Relaxed surfaces of Ti3InN (Pm-3m)

Miller indices refer to the conventional cell with roughly a = 4.2 Å. A slab's termination, or an adsorbate's site, needn't be the most stable one. Unless it was free, the lattice is the bulk crystal's, which may come from another functional.

A (100) slab (2 In, 2 N and 6 Ti atoms), relaxed in RPBE with the first 5 atoms held:
10
Lattice="4.2658 0 0 0 4.2658 0 0 0 20.9537" pbc="T T F"
N 2.133 2.133 5.947
Ti 2.133 0 6.208
Ti 0 2.133 6.208
In 0 0 8.185
Ti 2.133 2.133 8.185
Ti 2.133 0 10.278
Ti 0 2.133 10.278
N 2.133 2.133 10.266
Ti 2.133 2.133 12.3
In 0 0 12.502

A (100) slab with N added as an adsorbate (4 In, 5 N and 12 Ti atoms), relaxed in RPBE with the first 10 atoms held:
21
Lattice="4.2658 4.2658 0 -4.2658 4.2658 0 0 0 20.9537" pbc="T T F"
In 0 0 5.96
In 0 4.266 5.96
Ti -2.133 2.133 6.156
Ti 2.133 2.133 6.156
N -2.133 2.133 8.185
Ti 0 2.133 8.185
N 2.133 2.133 8.185
Ti -2.133 4.266 8.185
Ti 2.133 4.266 8.185
Ti 0 6.399 8.185
In 0 0 10.216
Ti -2.133 2.133 10.292
Ti 2.133 2.133 10.292
In 0 4.266 10.397
Ti 0 1.973 12.459
N -2.133 2.134 12.52
N 2.133 2.134 12.52
Ti -2.294 4.267 12.46
Ti 2.294 4.267 12.46
Ti 0 6.56 12.46
N 0 0.001 12.936
